Relaxed structures from a DFT study of atomic O adsorbed on Rh(111) precovered with 9.9 CO per nm²

They can include metastable forms and reference structures, such as a clean host or a free molecule. Learned potentials proposed many of the starting structures, and made any amorphous part.

A slab (C10O11Rh64), relaxed in rev-vdW-DF2 with the first 32 atoms held:
85
Lattice="10.7803 0 0 -5.3901 9.336 0 0 0 22.5" pbc="T T F"
Rh 0 1.556 6
Rh 2.695 1.556 6
Rh 5.39 1.556 6
Rh 8.085 1.556 6
Rh -1.347 3.89 6
Rh 1.347 3.89 6
Rh 4.043 3.89 6
Rh 6.738 3.89 6
Rh -2.695 6.224 6
Rh 0 6.224 6
Rh 2.695 6.224 6
Rh 5.39 6.224 6
Rh -4.043 8.558 6
Rh -1.348 8.558 6
Rh 1.348 8.558 6
Rh 4.043 8.558 6
Rh 1.347 0.778 8.2
Rh 4.043 0.778 8.2
Rh 6.738 0.778 8.2
Rh 9.433 0.778 8.2
Rh 0 3.112 8.2
Rh 2.695 3.112 8.2
Rh 5.39 3.112 8.2
Rh 8.085 3.112 8.2
Rh -1.347 5.446 8.2
Rh 1.347 5.446 8.2
Rh 4.043 5.446 8.2
Rh 6.738 5.446 8.2
Rh -2.695 7.78 8.2
Rh 0 7.78 8.2
Rh 2.695 7.78 8.2
Rh 5.39 7.78 8.2
Rh 0.002 0.006 10.384
Rh 2.687 0.006 10.386
Rh 5.393 -0.001 10.358
Rh 8.082 0.002 10.362
Rh -1.347 2.338 10.386
Rh 1.34 2.339 10.367
Rh 4.034 2.34 10.385
Rh 6.729 2.347 10.381
Rh -2.691 4.666 10.351
Rh -0.002 4.668 10.386
Rh 2.69 4.665 10.384
Rh 5.378 4.666 10.354
Rh -4.046 7.013 10.352
Rh -1.362 7.004 10.383
Rh 1.344 7.004 10.362
Rh 4.042 7.003 10.383
Rh 1.341 8.563 12.485
Rh -0.011 1.548 12.629
Rh 2.703 1.552 12.627
Rh 1.349 3.906 12.629
Rh 6.734 3.91 12.588
Rh -2.718 6.216 12.579
Rh 5.415 6.211 12.574
Rh 5.399 1.546 12.678
Rh 8.071 1.55 12.693
Rh -1.356 3.898 12.652
Rh 4.047 3.9 12.671
Rh -0.001 6.244 12.701
Rh 2.692 6.242 12.684
Rh -4.046 8.55 12.671
Rh -1.331 8.557 12.686
Rh 4.026 8.556 12.683
O 6.731 5.456 13.88
C 4.012 0.808 14.115
C 9.434 0.814 14.12
C 1.339 2.337 14.055
C 1.329 5.42 14.121
C 6.73 1.977 14.16
C -0.969 7.232 14.183
C 3.641 7.237 14.176
C -1.476 3.982 14.503
C 4.145 3.985 14.521
C -4.059 8.42 14.521
O 1.342 2.335 15.233
O 3.983 0.828 15.29
O 9.471 0.824 15.295
O 6.721 2.132 15.322
O 1.339 5.383 15.296
O -1.1 7.168 15.344
O 3.764 7.167 15.337
O -1.553 4.034 15.645
O 4.217 4.037 15.663
O -4.061 8.33 15.664

A slab (C10O11Rh64), relaxed in rev-vdW-DF2 with the first 32 atoms held:
85
Lattice="10.7803 0 0 -5.3901 9.336 0 0 0 22.5" pbc="T T F"
Rh 0 1.556 6
Rh 2.695 1.556 6
Rh 5.39 1.556 6
Rh 8.085 1.556 6
Rh -1.347 3.89 6
Rh 1.347 3.89 6
Rh 4.043 3.89 6
Rh 6.738 3.89 6
Rh -2.695 6.224 6
Rh 0 6.224 6
Rh 2.695 6.224 6
Rh 5.39 6.224 6
Rh -4.043 8.558 6
Rh -1.348 8.558 6
Rh 1.348 8.558 6
Rh 4.043 8.558 6
Rh 1.347 0.778 8.2
Rh 4.043 0.778 8.2
Rh 6.738 0.778 8.2
Rh 9.433 0.778 8.2
Rh 0 3.112 8.2
Rh 2.695 3.112 8.2
Rh 5.39 3.112 8.2
Rh 8.085 3.112 8.2
Rh -1.347 5.446 8.2
Rh 1.347 5.446 8.2
Rh 4.043 5.446 8.2
Rh 6.738 5.446 8.2
Rh -2.695 7.78 8.2
Rh 0 7.78 8.2
Rh 2.695 7.78 8.2
Rh 5.39 7.78 8.2
Rh 1.34 7.006 10.324
Rh 5.39 0.001 10.388
Rh 1.345 2.343 10.366
Rh 4.036 2.341 10.36
Rh 6.733 2.342 10.375
Rh 9.423 2.339 10.357
Rh -0.002 4.672 10.386
Rh 2.693 4.673 10.385
Rh 5.396 4.664 10.375
Rh 8.076 4.667 10.375
Rh -1.348 7 10.388
Rh 4.037 7 10.385
Rh 6.728 7.004 10.36
Rh -2.687 9.331 10.366
Rh 2.69 9.335 10.386
Rh 5.38 9.333 10.366
Rh 5.394 1.549 12.645
Rh 8.078 1.549 12.645
Rh 0.007 1.55 12.573
Rh 2.681 1.55 12.579
Rh -1.347 3.898 12.645
Rh 4.041 3.901 12.647
Rh -2.689 6.222 12.646
Rh 0.001 6.221 12.627
Rh 2.68 6.231 12.62
Rh 5.378 6.218 12.647
Rh -4.046 8.571 12.579
Rh 1.349 8.556 12.627
Rh 1.35 3.853 12.676
Rh 6.736 3.89 12.661
Rh -1.383 8.577 12.672
Rh 4.075 8.572 12.676
O 1.342 7.004 13.898
C -1.346 2.33 14.031
C 4.036 2.33 14.035
C -4.046 7.006 14.035
C 6.732 0.821 14.09
C -1.389 5.425 14.09
C 4.079 5.422 14.095
C 1.343 3.84 14.529
C 6.733 3.89 14.517
C -1.393 8.581 14.525
C 4.077 8.579 14.529
O -1.245 2.271 15.207
O 3.939 2.271 15.21
O -4.043 7.12 15.211
O 6.731 0.76 15.265
O -1.337 5.457 15.265
O 4.011 5.46 15.269
O 1.343 3.851 15.675
O 6.734 3.888 15.663
O -1.376 8.569 15.671
O 4.061 8.569 15.675

A slab (C10O11Rh64), relaxed in rev-vdW-DF2 with the first 32 atoms held:
85
Lattice="10.7803 0 0 -5.3901 9.336 0 0 0 22.5" pbc="T T F"
Rh 0 1.556 6
Rh 2.695 1.556 6
Rh 5.39 1.556 6
Rh 8.085 1.556 6
Rh -1.347 3.89 6
Rh 1.347 3.89 6
Rh 4.043 3.89 6
Rh 6.738 3.89 6
Rh -2.695 6.224 6
Rh 0 6.224 6
Rh 2.695 6.224 6
Rh 5.39 6.224 6
Rh -4.043 8.558 6
Rh -1.348 8.558 6
Rh 1.348 8.558 6
Rh 4.043 8.558 6
Rh 1.347 0.778 8.2
Rh 4.043 0.778 8.2
Rh 6.738 0.778 8.2
Rh 9.433 0.778 8.2
Rh 0 3.112 8.2
Rh 2.695 3.112 8.2
Rh 5.39 3.112 8.2
Rh 8.085 3.112 8.2
Rh -1.347 5.446 8.2
Rh 1.347 5.446 8.2
Rh 4.043 5.446 8.2
Rh 6.738 5.446 8.2
Rh -2.695 7.78 8.2
Rh 0 7.78 8.2
Rh 2.695 7.78 8.2
Rh 5.39 7.78 8.2
Rh 1.338 7.009 10.323
Rh 5.385 0 10.377
Rh 1.343 2.342 10.372
Rh 4.036 2.34 10.361
Rh 6.734 2.344 10.369
Rh 9.423 2.339 10.355
Rh -0.001 4.673 10.383
Rh 2.692 4.673 10.381
Rh 5.396 4.668 10.38
Rh 8.076 4.671 10.38
Rh -1.357 7.003 10.387
Rh 4.046 7.001 10.384
Rh 6.73 7.006 10.364
Rh -2.693 9.333 10.378
Rh 2.696 9.334 10.376
Rh 5.386 9.334 10.379
Rh 0.004 1.554 12.633
Rh 2.685 1.551 12.636
Rh 5.396 1.553 12.577
Rh 8.074 1.553 12.579
Rh -1.348 3.9 12.642
Rh 4.043 3.9 12.642
Rh -2.696 6.226 12.645
Rh -0.008 6.217 12.624
Rh 2.695 6.226 12.618
Rh 5.387 6.222 12.647
Rh -4.042 8.565 12.639
Rh 1.346 8.578 12.579
Rh 1.348 3.893 12.67
Rh 6.739 3.854 12.67
Rh -1.322 8.576 12.679
Rh 4.016 8.576 12.675
O 1.347 7.073 13.856
C 4.035 2.33 14.031
C 9.431 2.33 14.029
C 1.342 0.766 14.091
C -1.409 5.433 14.088
C 4.096 5.428 14.087
C -4.046 7.011 14.077
C 6.732 3.784 14.523
C 1.341 3.943 14.523
C -1.179 8.583 14.527
C 3.863 8.58 14.522
O 4.113 2.273 15.209
O 9.357 2.272 15.207
O 1.337 0.775 15.268
O -1.352 5.461 15.264
O 4.026 5.462 15.262
O -4.044 7.021 15.255
O 6.731 3.762 15.669
O 1.339 3.974 15.669
O -1.083 8.569 15.669
O 3.767 8.566 15.664

A slab (C10O11Rh64), relaxed in rev-vdW-DF2 with the first 32 atoms held:
85
Lattice="10.7803 0 0 -5.3901 9.336 0 0 0 22.5" pbc="T T F"
Rh 0 1.556 6
Rh 2.695 1.556 6
Rh 5.39 1.556 6
Rh 8.085 1.556 6
Rh -1.347 3.89 6
Rh 1.347 3.89 6
Rh 4.043 3.89 6
Rh 6.738 3.89 6
Rh -2.695 6.224 6
Rh 0 6.224 6
Rh 2.695 6.224 6
Rh 5.39 6.224 6
Rh -4.043 8.558 6
Rh -1.348 8.558 6
Rh 1.348 8.558 6
Rh 4.043 8.558 6
Rh 1.347 0.778 8.2
Rh 4.043 0.778 8.2
Rh 6.738 0.778 8.2
Rh 9.433 0.778 8.2
Rh 0 3.112 8.2
Rh 2.695 3.112 8.2
Rh 5.39 3.112 8.2
Rh 8.085 3.112 8.2
Rh -1.347 5.446 8.2
Rh 1.347 5.446 8.2
Rh 4.043 5.446 8.2
Rh 6.738 5.446 8.2
Rh -2.695 7.78 8.2
Rh 0 7.78 8.2
Rh 2.695 7.78 8.2
Rh 5.39 7.78 8.2
Rh 5.377 4.665 10.345
Rh 0.001 0.001 10.38
Rh 2.689 0.004 10.379
Rh 8.078 -0.001 10.384
Rh -1.349 2.337 10.385
Rh 1.336 2.335 10.368
Rh 4.037 2.334 10.362
Rh 6.732 2.34 10.382
Rh -2.688 4.663 10.359
Rh -0.007 4.666 10.379
Rh 2.694 4.664 10.357
Rh -4.048 7.013 10.361
Rh -1.361 7.007 10.383
Rh 1.341 7.007 10.381
Rh 4.039 7.009 10.383
Rh 0.001 9.334 10.373
Rh 4.025 3.888 12.489
Rh -0.008 1.55 12.634
Rh 8.083 1.555 12.643
Rh 6.72 3.894 12.629
Rh -2.707 6.212 12.624
Rh 0.004 6.213 12.636
Rh 5.385 6.207 12.642
Rh -1.35 8.542 12.597
Rh -4.04 8.565 12.649
Rh 4.043 8.561 12.649
Rh 2.704 1.562 12.692
Rh 5.366 1.568 12.686
Rh -1.343 3.884 12.663
Rh 1.362 3.894 12.651
Rh 2.703 6.197 12.654
Rh 1.337 8.559 12.659
O 6.726 5.444 13.91
C -1.307 7.041 14.042
C 9.411 0.773 14.102
C 6.703 2.346 14.081
C 1.362 2.372 14.091
C 1.408 5.412 14.115
C 4.006 6.957 14.082
C 4.033 1.127 14.176
C -1.405 3.942 14.518
C -4.027 8.528 14.506
C 1.314 8.582 14.515
O -1.351 7.052 15.22
O 9.424 0.785 15.278
O 4.033 1 15.34
O 1.31 2.365 15.267
O 6.736 2.412 15.256
O 1.372 5.428 15.289
O 4.064 6.95 15.257
O -1.444 3.979 15.662
O -4.021 8.501 15.651
O 1.309 8.595 15.661

A slab (C10O10Rh64), relaxed in rev-vdW-DF2 with the first 32 atoms held:
84
Lattice="10.7803 0 0 -5.3901 9.336 0 0 0 22.5" pbc="T T F"
Rh 0 1.556 6
Rh 2.695 1.556 6
Rh 5.39 1.556 6
Rh 8.085 1.556 6
Rh -1.347 3.89 6
Rh 1.347 3.89 6
Rh 4.043 3.89 6
Rh 6.738 3.89 6
Rh -2.695 6.224 6
Rh 0 6.224 6
Rh 2.695 6.224 6
Rh 5.39 6.224 6
Rh -4.043 8.558 6
Rh -1.348 8.558 6
Rh 1.348 8.558 6
Rh 4.043 8.558 6
Rh 1.347 0.778 8.2
Rh 4.043 0.778 8.2
Rh 6.738 0.778 8.2
Rh 9.433 0.778 8.2
Rh 0 3.112 8.2
Rh 2.695 3.112 8.2
Rh 5.39 3.112 8.2
Rh 8.085 3.112 8.2
Rh -1.347 5.446 8.2
Rh 1.347 5.446 8.2
Rh 4.043 5.446 8.2
Rh 6.738 5.446 8.2
Rh -2.695 7.78 8.2
Rh 0 7.78 8.2
Rh 2.695 7.78 8.2
Rh 5.39 7.78 8.2
Rh 0.005 0.004 10.381
Rh 2.684 0.006 10.383
Rh 8.079 0.002 10.354
Rh -1.346 2.338 10.382
Rh 1.339 2.339 10.367
Rh 4.032 2.341 10.382
Rh 6.728 2.343 10.36
Rh -2.69 4.665 10.373
Rh -0.003 4.665 10.382
Rh 2.694 4.662 10.381
Rh 5.381 4.667 10.374
Rh -4.047 7.01 10.374
Rh -1.36 7.006 10.36
Rh 1.343 7.007 10.354
Rh 4.036 7.006 10.362
Rh 0.005 9.333 10.354
Rh 1.34 8.562 12.481
Rh -0.007 1.553 12.632
Rh 2.693 1.557 12.636
Rh 1.346 3.897 12.632
Rh 6.73 3.904 12.579
Rh -2.711 6.223 12.579
Rh 5.396 6.22 12.573
Rh 5.387 1.535 12.653
Rh 8.079 1.542 12.668
Rh -1.381 3.909 12.656
Rh 4.067 3.906 12.671
Rh 0.009 6.236 12.668
Rh 2.674 6.234 12.658
Rh -4.045 8.528 12.671
Rh -1.331 8.571 12.653
Rh 4.023 8.571 12.658
C 3.973 7.042 14.047
C 4.093 0.748 14.112
C 9.311 0.72 14.121
C 1.332 2.343 14.054
C 6.727 2.255 14.054
C 1.336 5.582 14.121
C -1.287 7.048 14.054
C -1.44 3.943 14.511
C 4.105 3.944 14.524
C -4.059 8.478 14.525
O 1.33 2.344 15.233
O 6.72 2.414 15.223
O -1.428 6.976 15.222
O 4.11 6.963 15.216
O 9.361 0.745 15.295
O 4.062 0.766 15.287
O 1.34 5.525 15.295
O -1.458 3.953 15.657
O 4.117 3.954 15.67
O -4.062 8.462 15.671
